Relaxed structures from a DFT study of atomic N adsorbed on Si0.5Ge0.5(100)-(2×1), with one H on each dimer atom

They can include metastable forms and reference structures, such as a clean host or a free molecule. Learned potentials proposed many of the starting structures, and made any amorphous part.

A slab (Ge28H24NSi28, net moment 1 μB), relaxed in r2SCAN+rVV10 with the first 32 atoms held:
81
Lattice="11.0667 0 0 0 11.0667 0 0 0 28" pbc="T T F"
H 3.598 0.842 5.015
H 9.121 0.841 5.006
H 4.704 1.916 5.021
H 10.257 1.954 5.036
H 0.807 3.582 5.037
H 6.372 3.599 5.017
H 1.93 4.685 5.029
H 7.483 4.721 5.046
H 9.133 6.326 5.044
H 3.584 6.371 5
H 4.724 7.489 5.036
H 10.237 7.505 5.044
H 0.831 9.102 5.049
H 6.342 9.119 5.042
H 1.928 10.234 5.017
H 7.467 10.225 5.018
Ge 2.767 0 5.959
Ge 8.3 0 5.959
Si 0 2.767 5.959
Ge 5.533 2.767 5.959
Ge 2.767 5.533 5.959
Si 8.3 5.533 5.959
Si 0 8.3 5.959
Si 5.533 8.3 5.959
Si 1.383 1.383 7.343
Ge 6.917 1.383 7.343
Si 4.15 4.15 7.343
Ge 9.683 4.15 7.343
Si 1.383 6.917 7.343
Si 6.917 6.917 7.343
Ge 4.15 9.683 7.343
Ge 9.683 9.683 7.343
Si 2.722 2.81 8.676
Si 0.033 5.519 8.723
Ge 5.537 5.53 8.724
Ge 2.765 8.269 8.735
Si 8.264 8.29 8.687
Si 5.55 11.049 8.698
Ge 11.062 0.05 8.757
Ge 8.328 2.754 8.791
Ge 4.115 1.373 9.97
Ge 9.619 6.878 10.039
Si 1.4 9.693 10.028
Si 1.371 4.136 10.145
Si 6.923 4.162 10.082
Ge 6.919 9.677 10.13
Si 9.721 1.419 10.223
Ge 4.181 6.924 10.225
Ge 0.011 8.31 11.339
Si 2.756 11.054 11.333
Ge 5.553 2.727 11.358
Si 8.204 5.537 11.458
Si 0.027 2.787 11.595
Ge 2.755 5.49 11.623
Si 5.551 8.351 11.609
Ge 8.36 11.048 11.596
Si 1.461 1.292 12.799
Si 4.069 9.772 12.805
Ge 6.839 1.365 12.918
Ge 4.222 4.005 12.926
Ge 9.6 4.235 12.911
Ge 1.297 6.977 12.922
Si 7.037 7.03 12.911
Si 9.87 9.674 12.856
Si 4.987 0.42 14.096
Ge 3.251 2.132 14.12
Si 10.527 6.079 14.143
Ge 8.917 7.909 14.076
Ge 2.275 8.871 14.11
Si 0.554 10.617 14.06
Ge 7.819 3.158 14.229
N 6.251 6.319 14.307
Si 5.897 4.64 14.476
H 6.432 6.832 15.162
H 0.172 11.018 15.446
H 8.431 8.276 15.493
H 5.34 11.059 15.482
H 2.833 2.504 15.551
H 8.341 2.666 15.59
H 10.866 5.721 15.551
H 2.691 8.538 15.552
